Relaxed point defects in BaLa2O4 (Pnma)

Each is one defect in a periodic cell, named by the atoms that it adds and removes. Nearby atoms may have rearranged, and its site needn't be the most stable one. Unless it was free, the lattice is the bulk crystal's, which may come from another functional.

One O vacancy (Ba12La24O47, charge +2), loosely relaxed in r2SCAN:
83
Lattice="10.7143 0 0 0 11.1082 0 0 0 12.6512" pbc="T T T"
O 1.329 2.755 0.217
O 1.347 6.481 0.219
O 1.327 10.206 0.216
O 4.717 2.633 1.018
O 4.645 6.481 1
O 4.717 10.325 1.017
La 6.467 0.927 1.141
La 6.263 4.62 1.418
La 6.262 8.34 1.42
La 9.916 2.788 1.485
La 9.921 6.481 1.477
La 9.916 10.174 1.485
Ba 2.652 0.926 1.743
Ba 2.685 4.621 1.857
Ba 2.684 8.341 1.854
O 7.621 2.721 2.32
O 7.629 6.48 2.262
O 7.62 10.24 2.321
O 10.598 0.927 2.772
O 10.604 4.63 2.762
O 10.605 8.331 2.761
O 5.221 4.595 3.57
O 5.222 8.359 3.574
O 2.349 2.771 4.055
O 2.316 6.483 4.077
O 2.349 10.189 4.054
Ba 8.186 0.926 4.487
Ba 8.043 4.625 4.502
Ba 8.043 8.337 4.501
La 4.592 6.475 4.816
La 0.992 0.926 4.913
La 0.904 4.639 4.92
La 0.902 8.324 4.921
La 4.531 2.871 4.963
La 4.53 10.092 4.963
O 10.02 2.766 5.351
O 9.996 6.481 5.364
O 10.019 10.196 5.352
O 6.673 2.752 6.086
O 6.67 6.482 6.137
O 6.672 10.208 6.086
O 4.01 0.927 6.398
O 3.991 4.55 6.437
O 3.993 8.406 6.436
O 0.766 0.928 7.306
O 0.749 4.633 7.31
O 0.751 8.328 7.311
La 9.832 2.774 7.726
La 9.834 10.187 7.726
La 6.145 0.926 7.775
La 6.155 4.637 7.797
La 9.819 6.481 7.751
La 6.157 8.324 7.8
Ba 2.632 2.774 8.227
Ba 2.65 6.479 8.183
Ba 2.632 10.189 8.225
O 8.418 0.926 8.518
O 8.404 4.621 8.552
O 8.406 8.34 8.554
O 5.405 2.783 9.042
O 5.404 10.177 9.041
O 5.423 6.48 9.054
O 0.104 2.777 9.913
O 0.098 6.48 9.928
O 0.105 10.185 9.913
O 3.051 4.624 10.434
O 3.049 8.336 10.43
O 3.019 0.927 10.453
Ba 8.041 2.81 10.755
Ba 8.022 6.481 10.849
Ba 8.042 10.15 10.755
La 0.736 0.927 11.205
La 4.446 2.784 11.238
La 0.774 4.629 11.229
La 0.773 8.33 11.228
La 4.444 10.175 11.237
La 4.445 6.482 11.268
O 6.147 0.925 11.546
O 6.058 4.606 11.688
O 6.059 8.356 11.688
O 9.21 0.927 12.523
O 9.337 4.622 12.479
O 9.336 8.338 12.479

One O vacancy (Ba12La24O47, charge +1, atomic moments summing to 0.3 μB), relaxed in r2SCAN:
83
Lattice="10.7143 0 0 0 11.1082 0 0 0 12.6512" pbc="T T T"
O 1.344 2.776 0.209
O 1.351 6.482 0.211
O 1.344 10.186 0.209
O 4.669 2.709 0.986
O 4.638 6.48 0.986
O 4.67 10.251 0.986
La 6.357 0.926 1.272
La 6.26 4.622 1.414
La 6.261 8.338 1.413
La 9.924 2.783 1.467
La 9.926 6.481 1.468
La 9.924 10.179 1.468
Ba 2.665 0.926 1.775
Ba 2.688 4.628 1.855
Ba 2.688 8.333 1.855
O 7.636 2.751 2.27
O 7.64 6.48 2.255
O 7.636 10.21 2.27
O 10.585 0.926 2.77
O 10.607 4.629 2.755
O 10.608 8.332 2.754
O 5.221 4.609 3.575
O 5.223 8.346 3.574
O 2.319 2.774 4.076
O 2.307 6.481 4.086
O 2.321 10.186 4.076
Ba 8.133 0.927 4.482
Ba 8.045 4.628 4.491
Ba 8.045 8.332 4.49
La 4.58 6.479 4.848
La 0.94 0.926 4.915
La 4.537 2.838 4.93
La 0.902 4.633 4.924
La 0.902 8.328 4.924
La 4.538 10.118 4.929
O 9.997 2.785 5.355
O 9.989 6.48 5.36
O 9.998 10.175 5.355
O 6.683 2.78 6.11
O 6.688 6.481 6.129
O 6.683 10.179 6.11
O 4.004 0.925 6.46
O 3.999 4.58 6.475
O 3.999 8.377 6.474
O 0.744 0.927 7.301
O 0.743 4.633 7.312
O 0.744 8.328 7.312
La 9.822 2.777 7.732
La 9.817 6.481 7.747
La 9.823 10.183 7.733
La 6.146 0.926 7.768
La 6.148 4.631 7.788
La 6.148 8.329 7.789
Ba 2.651 2.772 8.198
Ba 2.659 6.481 8.183
Ba 2.651 10.189 8.198
O 8.418 0.926 8.54
O 8.409 4.626 8.564
O 8.41 8.335 8.565
O 5.435 2.776 9.054
O 5.428 6.48 9.054
O 5.435 10.185 9.054
O 0.106 2.776 9.913
O 0.104 6.482 9.919
O 0.106 10.186 9.913
O 3.041 0.927 10.433
O 3.054 4.625 10.418
O 3.055 8.336 10.418
Ba 8.036 2.792 10.787
Ba 8.027 6.481 10.828
Ba 8.036 10.17 10.787
La 0.766 0.927 11.205
La 4.452 2.784 11.236
La 0.781 4.633 11.213
La 0.781 8.33 11.214
La 4.452 10.177 11.236
La 4.448 6.48 11.252
O 6.122 0.927 11.625
O 6.074 4.621 11.68
O 6.074 8.339 11.679
O 9.302 0.927 12.489
O 9.351 4.627 12.467
O 9.351 8.333 12.467

One Ba vacancy (Ba11La24O48, charge -2), relaxed in r2SCAN:
83
Lattice="10.7143 0 0 0 11.1082 0 0 0 12.6512" pbc="T T T"
O 1.262 2.919 0.112
O 1.262 10.049 0.116
O 1.358 6.484 0.159
O 4.711 2.904 0.925
O 4.711 10.066 0.925
O 4.649 6.482 0.965
La 9.915 2.764 1.446
La 6.303 4.646 1.368
La 9.985 6.482 1.444
La 6.3 8.321 1.368
La 9.913 10.206 1.447
La 6.021 0.932 1.468
Ba 2.683 8.525 1.848
Ba 2.684 4.449 1.852
O 7.627 2.777 2.181
O 7.626 10.193 2.176
O 7.716 6.484 2.27
O 10.597 4.61 2.743
O 10.6 8.357 2.74
O 10.314 0.931 2.855
O 5.281 4.62 3.586
O 5.284 8.349 3.588
O 5.428 0.929 3.74
O 2.293 6.484 4.127
O 2.276 2.868 4.268
O 2.277 10.097 4.264
Ba 8.07 0.929 4.445
Ba 8.038 4.624 4.467
Ba 8.034 8.344 4.467
La 0.949 0.928 4.779
La 4.568 6.485 4.837
La 4.571 2.781 4.877
La 0.882 4.653 4.937
La 0.881 8.317 4.937
La 4.571 10.185 4.879
O 9.969 2.827 5.363
O 9.926 6.485 5.357
O 9.967 10.137 5.363
O 6.713 6.484 6.134
O 6.704 2.812 6.155
O 6.703 10.156 6.159
O 4.029 0.931 6.544
O 4.024 4.652 6.538
O 4.022 8.316 6.541
O 0.743 0.931 7.209
O 0.733 4.652 7.33
O 0.734 8.316 7.331
La 9.834 2.771 7.724
La 9.783 6.482 7.737
La 9.833 10.199 7.722
La 6.156 0.933 7.767
La 6.142 4.631 7.784
La 6.141 8.336 7.785
Ba 2.66 2.764 8.154
Ba 2.683 6.482 8.165
Ba 2.657 10.206 8.152
O 8.422 0.931 8.555
O 8.422 4.612 8.582
O 8.422 8.355 8.579
O 5.481 2.774 9.073
O 5.448 6.484 9.069
O 5.484 10.196 9.074
O 0.145 2.723 9.889
O 0.052 6.486 9.882
O 0.141 10.244 9.887
O 3.093 0.93 10.366
O 3.059 4.631 10.383
O 3.058 8.339 10.379
Ba 8.043 2.76 10.815
Ba 8.014 6.486 10.804
Ba 8.046 10.206 10.814
La 4.467 2.788 11.233
La 0.763 4.627 11.16
La 0.763 8.345 11.162
La 4.464 10.181 11.232
La 0.89 0.926 11.322
La 4.429 6.487 11.257
O 6.101 4.658 11.619
O 6.101 8.311 11.619
O 6.07 0.929 11.68
O 9.42 0.931 12.428
O 9.312 4.648 12.448
O 9.313 8.319 12.449

One La vacancy (Ba12La23O48, charge -3), loosely relaxed in r2SCAN:
83
Lattice="10.7143 0 0 0 11.1082 0 0 0 12.6512" pbc="T T T"
O 1.315 2.8 0.165
O 1.33 6.479 0.17
O 1.314 10.16 0.166
O 4.66 2.862 0.948
O 4.66 6.478 0.947
O 4.659 10.099 0.948
La 9.873 2.783 1.359
La 6.285 4.629 1.383
La 6.281 8.331 1.381
La 9.874 10.178 1.361
La 6.137 0.925 1.493
La 9.954 6.479 1.473
Ba 2.707 4.618 1.816
Ba 2.707 8.34 1.812
O 7.62 2.762 2.212
O 7.681 6.482 2.182
O 7.619 10.196 2.209
Ba 2.392 0.927 2.341
O 10.447 0.927 2.62
O 10.57 4.59 2.709
O 10.569 8.368 2.709
O 4.946 0.927 3.506
O 5.322 4.663 3.591
O 5.319 8.299 3.591
O 2.463 3.071 3.921
O 2.462 9.888 3.919
O 2.274 6.482 4.067
Ba 8.63 0.924 4.503
Ba 8.009 4.655 4.477
Ba 8.01 8.307 4.478
La 4.587 2.796 4.863
La 0.887 4.536 4.892
La 4.516 6.479 4.859
La 0.884 8.425 4.894
La 4.584 10.167 4.864
O 9.989 6.48 5.345
O 9.818 3.044 5.436
O 9.818 9.915 5.437
O 6.685 2.828 6.157
O 6.697 6.481 6.157
O 6.683 10.131 6.158
O 4.025 4.64 6.536
O 4.023 8.319 6.536
O 4.095 0.928 6.558
O 0.804 4.619 7.343
O 0.806 8.339 7.345
O 0.729 0.927 7.69
La 6.208 0.926 7.698
La 9.83 6.479 7.696
La 9.897 2.762 7.753
La 6.161 4.622 7.779
La 6.161 8.338 7.78
La 9.898 10.197 7.753
Ba 2.707 2.732 8.12
Ba 2.706 10.23 8.117
Ba 2.671 6.477 8.163
O 8.435 0.926 8.547
O 8.432 4.657 8.581
O 8.432 8.303 8.581
O 5.525 2.756 9.095
O 5.456 6.48 9.069
O 5.523 10.205 9.095
O 0.127 6.48 9.88
O 10.698 2.822 10.021
O 10.699 10.138 10.022
O 3.073 0.925 10.375
O 3.068 4.613 10.404
O 3.067 8.346 10.4
Ba 8.007 2.769 10.772
Ba 8.036 6.48 10.776
Ba 8.006 10.191 10.771
La 0.794 0.927 11.168
La 0.786 4.636 11.194
La 4.463 6.482 11.225
La 0.788 8.323 11.196
La 4.454 2.76 11.251
La 4.454 10.196 11.251
O 6.088 4.647 11.638
O 6.09 8.313 11.637
O 6.045 0.925 11.729
O 9.35 0.926 12.363
O 9.322 4.67 12.428
O 9.322 8.29 12.429

One La vacancy (Ba12La23O48, charge -2, atomic moments summing to 0.8 μB), loosely relaxed in r2SCAN:
83
Lattice="10.7143 0 0 0 11.1082 0 0 0 12.6512" pbc="T T T"
O 1.331 6.48 0.123
O 1.321 2.809 0.161
O 1.322 10.15 0.162
O 4.64 2.841 0.968
O 4.65 6.478 0.96
O 4.642 10.118 0.97
La 9.875 2.785 1.383
La 6.269 4.627 1.394
La 9.95 6.481 1.439
La 6.27 8.333 1.394
La 9.876 10.173 1.384
La 6.137 0.926 1.496
Ba 2.7 4.619 1.808
Ba 2.703 8.339 1.81
O 7.621 2.762 2.226
O 7.682 6.48 2.164
O 7.621 10.197 2.224
Ba 2.4 0.927 2.371
O 10.445 0.926 2.604
O 10.569 4.611 2.698
O 10.57 8.348 2.7
O 5.008 0.927 3.547
O 5.327 4.667 3.608
O 5.327 8.294 3.605
O 2.478 3.08 3.934
O 2.477 9.881 3.934
O 2.282 6.48 4.069
Ba 8.557 0.924 4.496
Ba 8.011 4.662 4.465
Ba 8.012 8.298 4.464
La 4.591 2.799 4.878
La 0.885 4.537 4.88
La 4.517 6.481 4.87
La 0.887 8.422 4.88
La 4.591 10.16 4.877
O 9.973 6.48 5.345
O 9.825 3.019 5.442
O 9.825 9.936 5.443
O 6.72 2.823 6.181
O 6.701 6.481 6.162
O 6.718 10.136 6.179
O 4.072 0.926 6.591
O 4.02 4.64 6.564
O 4.017 8.322 6.563
O 0.765 4.62 7.335
O 0.764 8.34 7.336
O 0.757 0.929 7.575
La 6.18 0.925 7.734
La 9.763 2.851 7.726
La 9.84 6.481 7.681
La 9.764 10.111 7.726
La 6.147 4.636 7.786
La 6.146 8.327 7.784
Ba 2.714 2.792 8.16
Ba 2.662 6.481 8.159
Ba 2.715 10.169 8.161
O 8.441 0.927 8.546
O 8.432 4.659 8.601
O 8.431 8.303 8.6
O 5.516 2.771 9.104
O 5.445 6.481 9.083
O 5.512 10.188 9.103
O 0.134 2.742 9.881
O 0.13 6.481 9.872
O 0.127 10.218 9.886
O 3.084 0.925 10.375
O 3.062 4.615 10.394
O 3.062 8.344 10.395
Ba 8.002 2.754 10.793
Ba 8.028 6.479 10.782
Ba 8.002 10.204 10.795
La 0.845 0.925 11.247
La 0.78 4.623 11.161
La 4.45 6.48 11.239
La 0.78 8.337 11.163
La 4.452 2.768 11.268
La 4.453 10.191 11.269
O 6.062 0.926 11.721
O 6.083 4.639 11.656
O 6.083 8.321 11.656
O 9.364 0.926 12.352
O 9.34 4.642 12.382
O 9.339 8.318 12.384

One interstitial O atom (Ba12La24O49, charge -2), loosely relaxed in r2SCAN:
85
Lattice="10.7143 0 0 0 11.1082 0 0 0 12.6512" pbc="T T T"
O 1.381 10.181 0.025
O 1.342 2.786 0.174
O 1.342 6.472 0.174
O 4.656 2.789 0.921
O 4.654 6.465 0.92
O 4.641 10.182 0.899
La 6.282 0.905 1.385
La 9.874 2.784 1.391
La 6.235 4.629 1.375
La 9.876 6.473 1.391
La 6.279 8.351 1.387
La 10.171 10.184 1.638
Ba 2.722 0.954 1.721
Ba 2.722 8.303 1.722
Ba 2.662 4.629 1.838
O 7.602 2.793 2.212
O 7.603 6.465 2.215
O 7.675 10.18 2.187
O 10.611 4.629 2.685
O 10.24 1.058 2.847
O 10.243 8.201 2.845
O 1.552 10.183 3.068
O 5.124 0.88 3.513
O 5.179 4.628 3.526
O 5.12 8.379 3.513
O 2.289 2.749 4.037
O 2.293 6.514 4.035
Ba 8.047 0.941 4.44
Ba 8.042 4.626 4.442
Ba 8.045 8.314 4.441
La 0.904 0.839 4.847
La 4.563 2.768 4.84
La 4.564 6.49 4.841
La 0.905 8.417 4.846
La 0.873 4.637 4.886
La 4.507 10.184 4.921
O 9.948 2.865 5.345
O 9.943 6.397 5.346
O 9.865 10.181 5.339
O 2.289 10.181 5.583
O 6.731 2.807 6.094
O 6.73 6.445 6.095
O 6.615 10.182 6.107
O 4.001 4.629 6.49
O 4.123 1.098 6.574
O 4.124 8.159 6.574
O 0.687 0.996 7.307
O 0.77 4.629 7.279
O 0.686 8.26 7.307
La 9.818 2.781 7.684
La 6.153 4.626 7.739
La 9.818 6.474 7.686
La 9.826 10.181 7.72
La 6.168 0.933 7.77
La 6.169 8.324 7.768
Ba 2.671 2.783 8.143
Ba 2.67 6.474 8.144
Ba 2.642 10.182 8.071
O 8.444 0.918 8.547
O 8.444 8.337 8.548
O 8.4 4.626 8.565
O 5.453 10.182 9.035
O 5.55 2.787 9.085
O 5.55 6.467 9.083
O 0.105 2.803 9.884
O 0.103 6.453 9.885
O 0.094 10.182 9.875
O 3.08 0.976 10.409
O 3.077 4.627 10.377
O 3.08 8.281 10.407
Ba 8.032 2.778 10.745
Ba 8.032 6.48 10.743
Ba 8.085 10.182 10.874
La 0.776 0.922 11.153
La 4.486 2.782 11.21
La 0.793 4.629 11.171
La 4.485 6.472 11.209
La 0.776 8.333 11.151
La 4.438 10.181 11.17
O 6.108 4.628 11.641
O 6.11 0.91 11.658
O 6.11 8.344 11.659
O 9.395 0.952 12.414
O 9.333 4.629 12.379
O 9.396 8.306 12.416

One interstitial O atom (Ba12La24O49, charge -1, atomic moments summing to 0.9 μB), loosely relaxed in r2SCAN:
85
Lattice="10.7143 0 0 0 11.1082 0 0 0 12.6512" pbc="T T T"
O 1.337 10.182 0.128
O 1.321 2.794 0.161
O 1.321 6.463 0.161
O 4.63 2.79 0.93
O 4.631 6.468 0.929
O 4.624 10.183 0.902
La 6.243 0.918 1.369
La 9.905 2.779 1.419
La 6.26 4.628 1.372
La 9.905 6.478 1.419
La 6.243 8.34 1.369
La 9.944 10.181 1.43
Ba 2.688 0.971 1.739
Ba 2.688 8.287 1.737
Ba 2.678 4.628 1.823
O 7.63 2.768 2.204
O 7.63 6.489 2.202
O 7.643 10.182 2.182
O 10.5 0.939 2.733
O 10.594 4.629 2.71
O 10.498 8.317 2.735
O 5.197 0.896 3.534
O 5.223 4.628 3.523
O 5.194 8.361 3.534
O 2.274 10.183 3.52
O 2.291 2.775 4.048
O 2.29 6.483 4.047
Ba 8.033 0.926 4.433
Ba 8.04 4.628 4.438
Ba 8.033 8.33 4.431
La 4.576 2.77 4.838
La 4.574 6.486 4.839
La 0.875 0.923 4.887
La 0.889 4.629 4.89
La 0.874 8.333 4.888
La 4.485 10.184 4.864
O 9.957 2.814 5.323
O 9.957 6.442 5.323
O 9.889 10.182 5.313
O 2.176 10.181 5.63
O 6.738 2.797 6.093
O 6.736 6.458 6.092
O 6.64 10.181 6.073
O 4.088 1.073 6.547
O 3.994 4.628 6.485
O 4.088 8.186 6.547
O 0.683 1.004 7.317
O 0.732 4.628 7.276
O 0.682 8.252 7.317
La 6.15 0.928 7.743
La 9.794 2.777 7.698
La 6.135 4.628 7.745
La 9.793 6.477 7.697
La 6.15 8.328 7.742
La 9.836 10.182 7.702
Ba 2.667 2.785 8.14
Ba 2.666 6.471 8.139
Ba 2.664 10.182 8.11
O 8.426 0.902 8.539
O 8.426 8.353 8.539
O 8.386 4.627 8.563
O 5.446 10.182 9.028
O 5.505 2.782 9.063
O 5.504 6.474 9.063
O 0.053 2.789 9.9
O 0.056 6.468 9.898
O 0.088 10.182 9.883
O 3.051 0.958 10.404
O 3.052 4.629 10.376
O 3.05 8.3 10.403
Ba 8.018 2.779 10.767
Ba 8.019 6.479 10.765
Ba 8.019 10.182 10.773
La 0.762 0.928 11.146
La 0.762 8.326 11.148
La 4.46 2.788 11.202
La 0.767 4.629 11.167
La 4.46 6.47 11.201
La 4.432 10.182 11.181
O 6.077 0.923 11.639
O 6.091 4.629 11.643
O 6.078 8.334 11.639
O 9.353 0.922 12.419
O 9.331 4.627 12.424
O 9.352 8.334 12.419

One interstitial Ba atom (Ba13La24O48, charge +2), relaxed in r2SCAN:
85
Lattice="10.7143 0 0 0 11.1082 0 0 0 12.6512" pbc="T T T"
O 1.406 2.776 0.174
O 1.308 6.162 0.269
O 1.307 10.499 0.267
O 4.487 6.569 0.947
O 4.485 10.091 0.945
O 4.619 2.777 1.041
La 6.158 8.331 1.349
La 9.925 2.777 1.434
La 9.954 6.485 1.407
La 9.954 10.177 1.406
La 6.242 0.918 1.454
La 6.242 4.636 1.454
Ba 2.681 0.942 1.859
Ba 2.679 4.607 1.858
O 7.631 6.526 2.111
O 7.631 10.136 2.111
O 7.625 2.776 2.224
O 0.122 8.331 2.649
O 10.581 0.899 2.731
O 10.58 4.655 2.731
Ba 2.926 8.327 2.741
O 5.309 0.862 3.645
O 5.311 4.692 3.647
O 5.313 8.33 3.743
O 2.311 2.778 4.093
Ba 8.075 0.956 4.439
Ba 8.075 4.599 4.439
Ba 7.982 8.332 4.374
O 2.368 6.516 4.474
O 2.368 10.144 4.472
La 0.906 0.943 4.88
La 4.594 2.777 4.859
La 0.906 4.611 4.88
La 4.697 6.435 5.109
La 0.723 8.332 5.062
La 4.698 10.226 5.107
O 9.918 6.518 5.243
O 9.918 10.145 5.243
O 9.953 2.776 5.301
O 6.712 2.777 6.123
O 6.903 6.488 6.286
O 6.904 10.174 6.286
O 4.052 0.979 6.565
O 4.053 4.575 6.566
O 4.193 8.331 6.691
O 0.635 0.897 7.189
O 0.635 4.657 7.19
O 0.548 8.332 7.454
La 9.568 6.357 7.573
La 9.567 10.305 7.572
La 9.83 2.777 7.714
La 6.147 0.999 7.826
La 6.148 4.556 7.827
La 6.244 8.331 7.913
Ba 2.569 6.438 8.085
Ba 2.567 10.225 8.083
Ba 2.65 2.777 8.168
O 8.367 1.015 8.59
O 8.368 4.54 8.591
O 8.608 8.33 8.847
O 5.651 6.442 9.144
O 5.655 10.22 9.145
O 5.466 2.777 9.185
O 10.695 6.202 9.67
O 10.693 10.462 9.669
O 0.215 2.777 9.816
O 2.773 8.334 10.065
La 0.171 8.332 10.209
O 3.078 0.912 10.34
O 3.078 4.641 10.341
Ba 7.993 2.776 10.813
Ba 8.01 6.391 10.86
Ba 8.008 10.271 10.859
La 4.557 6.356 11.137
La 4.556 10.303 11.135
La 0.779 0.964 11.189
La 0.78 4.59 11.19
La 4.372 2.776 11.3
O 6.02 8.33 11.639
O 6.018 0.929 11.719
O 6.019 4.624 11.719
O 9.557 8.332 12.224
O 9.342 0.969 12.442
O 9.343 4.583 12.442
Ba 2.329 8.331 12.453

One interstitial Ba atom (Ba13La24O48, charge +3, atomic moments summing to 0.9 μB), loosely relaxed in r2SCAN:
85
Lattice="10.7143 0 0 0 11.1082 0 0 0 12.6512" pbc="T T T"
O 1.413 2.777 0.15
O 1.316 6.077 0.291
O 1.319 10.587 0.294
O 4.63 2.778 1.049
O 4.48 6.582 0.955
O 4.482 10.083 0.955
La 6.166 8.333 1.342
La 9.925 2.777 1.438
La 9.966 6.472 1.416
La 9.967 10.193 1.419
La 6.243 0.917 1.452
La 6.242 4.639 1.451
Ba 2.701 0.956 1.888
Ba 2.7 4.6 1.887
O 7.648 6.535 2.086
O 7.648 10.13 2.089
O 7.633 2.777 2.217
O 0.205 8.331 2.587
O 10.6 0.914 2.747
O 10.599 4.643 2.744
Ba 2.995 8.333 2.69
O 5.332 0.861 3.665
O 5.333 4.692 3.664
O 5.338 8.331 3.765
O 2.313 2.778 4.131
Ba 8.066 0.972 4.433
Ba 8.067 4.58 4.433
Ba 7.976 8.331 4.356
O 2.385 6.513 4.466
O 2.385 10.149 4.469
La 0.905 0.945 4.89
La 4.607 2.776 4.882
La 0.905 4.61 4.89
La 0.756 8.331 5.01
La 4.704 6.438 5.111
La 4.702 10.224 5.114
O 9.921 6.516 5.192
O 9.92 10.146 5.192
O 9.961 2.778 5.339
O 6.725 2.777 6.156
O 6.959 6.482 6.324
O 6.96 10.179 6.325
O 4.058 0.972 6.585
O 4.057 4.581 6.585
O 4.19 8.329 6.692
O 0.6 0.86 7.213
O 0.599 4.688 7.213
O 0.493 8.33 7.414
La 9.485 6.371 7.477
La 9.488 10.289 7.477
La 9.801 2.775 7.739
La 6.142 0.993 7.857
La 6.14 4.561 7.857
La 6.213 8.332 7.943
Ba 2.576 6.435 8.076
Ba 2.578 10.224 8.078
Ba 2.649 2.775 8.178
O 8.378 0.988 8.625
O 8.375 4.563 8.624
O 8.606 8.331 8.818
O 5.473 2.776 9.204
O 5.62 6.449 9.165
O 5.613 10.214 9.161
O 0.006 6.202 9.616
O 0.014 10.456 9.617
O 0.22 2.774 9.819
La 0.125 8.328 10.03
O 2.721 8.326 10.072
O 3.068 0.915 10.341
O 3.068 4.639 10.34
Ba 7.971 2.776 10.837
Ba 7.994 6.387 10.872
Ba 7.994 10.273 10.872
La 0.793 0.978 11.211
La 0.795 4.574 11.21
La 4.513 6.382 11.17
La 4.513 10.282 11.17
La 4.367 2.778 11.311
O 6.064 8.333 11.644
O 6.003 0.904 11.728
O 6.002 4.65 11.727
O 9.708 8.339 12.156
O 9.345 0.967 12.448
O 9.343 4.583 12.446
Ba 2.107 8.332 12.444

One interstitial La atom (Ba12La25O48, charge +3), loosely relaxed in r2SCAN:
85
Lattice="10.7143 0 0 0 11.1082 0 0 0 12.6512" pbc="T T T"
O 1.365 2.778 0.176
O 1.365 6.484 0.177
O 1.172 10.183 0.224
O 4.626 10.184 0.824
O 4.751 2.689 0.907
O 4.752 6.571 0.906
La 6.644 1.116 1.062
La 6.643 8.142 1.06
La 6.246 4.63 1.42
La 9.981 2.821 1.49
La 9.982 6.435 1.492
La 9.892 10.185 1.546
Ba 2.614 1.051 1.677
Ba 2.615 8.208 1.68
Ba 2.744 4.63 1.87
O 7.734 2.852 2.216
O 7.734 6.409 2.216
O 7.445 10.182 2.202
O 0.013 0.914 2.698
O 0.013 8.344 2.698
O 10.698 4.627 2.77
La 4.96 10.185 3.012
O 5.186 4.63 3.55
O 5.545 1.094 3.586
O 5.543 8.168 3.589
O 2.344 2.759 4
O 2.343 6.498 4.002
O 2.702 10.185 4.111
Ba 8.026 0.961 4.53
Ba 8.109 4.629 4.473
Ba 8.025 8.295 4.531
La 0.933 0.954 4.884
La 4.581 2.789 4.881
La 0.984 4.627 4.931
La 4.58 6.471 4.88
La 0.934 8.304 4.884
O 10.062 2.771 5.306
O 10.063 6.485 5.306
O 10.035 10.181 5.254
La 4.362 10.183 5.893
O 6.653 10.183 6.071
O 6.746 2.757 6.186
O 6.746 6.502 6.187
O 3.987 4.63 6.477
O 3.927 1.124 6.668
O 3.925 8.135 6.67
O 0.694 0.904 7.269
O 0.712 4.628 7.31
O 0.693 8.351 7.269
La 9.779 10.18 7.628
La 9.819 2.775 7.698
La 6.146 4.629 7.734
La 9.819 6.479 7.698
La 6.198 1.031 7.922
La 6.198 8.227 7.924
Ba 2.636 2.813 8.203
Ba 2.634 6.447 8.204
O 8.418 4.627 8.541
Ba 2.377 10.183 8.452
O 8.435 0.897 8.562
O 8.436 8.356 8.564
O 5.136 10.183 8.743
O 5.457 2.834 9.097
O 5.455 6.424 9.096
O 0.05 2.756 9.924
O 0.05 6.503 9.923
O 0.099 10.183 9.908
O 3.049 4.63 10.438
O 2.962 0.905 10.502
O 2.963 8.353 10.502
Ba 8.044 2.859 10.75
Ba 8.045 6.4 10.752
Ba 8.119 10.184 10.757
La 4.497 10.183 11.109
La 0.711 0.94 11.231
La 4.424 2.799 11.224
La 0.769 4.63 11.181
La 4.425 6.46 11.224
La 0.711 8.318 11.23
O 6.139 0.888 11.426
O 6.14 8.371 11.425
O 6.083 4.629 11.691
O 9.412 4.63 12.465
O 9.083 0.956 12.617
O 9.085 8.303 12.618

O in place of one Ba atom (Ba11La24O49, charge -2), loosely relaxed in r2SCAN:
84
Lattice="10.7143 0 0 0 11.1082 0 0 0 12.6512" pbc="T T T"
O 1.274 10.034 0.121
O 1.368 6.417 0.173
O 1.132 2.801 0.449
O 4.701 10.04 0.945
O 4.803 2.874 0.987
O 4.642 6.442 0.986
La 6.31 4.632 1.383
La 6.29 8.29 1.395
La 6.009 0.888 1.503
La 9.984 6.454 1.469
La 9.91 10.184 1.458
La 9.774 2.736 1.552
Ba 2.76 4.471 1.911
Ba 2.689 8.539 1.883
O 7.63 10.151 2.194
O 7.6 2.752 2.296
O 7.721 6.471 2.297
O 10.529 4.586 2.803
O 10.605 8.334 2.759
O 10.281 0.892 2.895
O 5.241 4.612 3.591
O 5.266 8.322 3.606
O 5.426 0.893 3.771
O 2.295 6.443 4.134
O 2.278 2.836 4.3
O 2.276 10.073 4.276
Ba 8.057 0.892 4.507
Ba 8.03 4.613 4.51
Ba 8.044 8.319 4.47
La 0.937 0.901 4.802
La 4.58 2.756 4.897
La 4.572 6.462 4.88
La 4.571 10.16 4.911
La 0.873 4.615 4.96
La 0.884 8.286 4.959
O 9.962 2.793 5.395
O 9.933 6.466 5.39
O 9.974 10.103 5.393
O 6.705 2.791 6.181
O 6.727 6.461 6.151
O 6.719 10.127 6.176
O 4.04 0.901 6.561
O 4.041 4.621 6.556
O 4.048 8.302 6.559
O 0.746 0.906 7.234
O 0.728 4.612 7.352
O 0.72 8.292 7.354
La 9.834 10.176 7.745
La 6.158 0.901 7.798
La 9.85 2.736 7.757
La 6.142 4.611 7.825
La 9.793 6.452 7.762
La 6.17 8.308 7.8
Ba 2.691 2.746 8.173
Ba 2.687 6.464 8.169
Ba 2.658 10.18 8.168
O 8.431 0.907 8.575
O 8.432 4.582 8.591
O 8.451 8.325 8.612
O 5.48 2.743 9.076
O 5.529 6.478 9.115
O 5.572 10.154 9.123
O 0.091 6.427 9.912
O 0.174 10.226 9.913
O 0.104 2.707 9.984
O 3.07 4.716 10.226
O 3.106 0.812 10.278
O 3.065 8.313 10.394
Ba 8.06 2.737 10.837
Ba 8.019 6.451 10.819
Ba 8.041 10.173 10.831
La 0.809 4.623 11.182
La 0.772 8.311 11.182
La 4.479 10.151 11.236
La 0.92 0.878 11.313
La 4.498 2.754 11.262
La 4.435 6.45 11.257
O 6.1 4.632 11.64
O 6.067 0.908 11.709
O 6.118 8.28 11.659
O 2.281 2.915 12.213
O 9.414 0.906 12.46
O 9.295 4.605 12.503
O 9.337 8.285 12.461
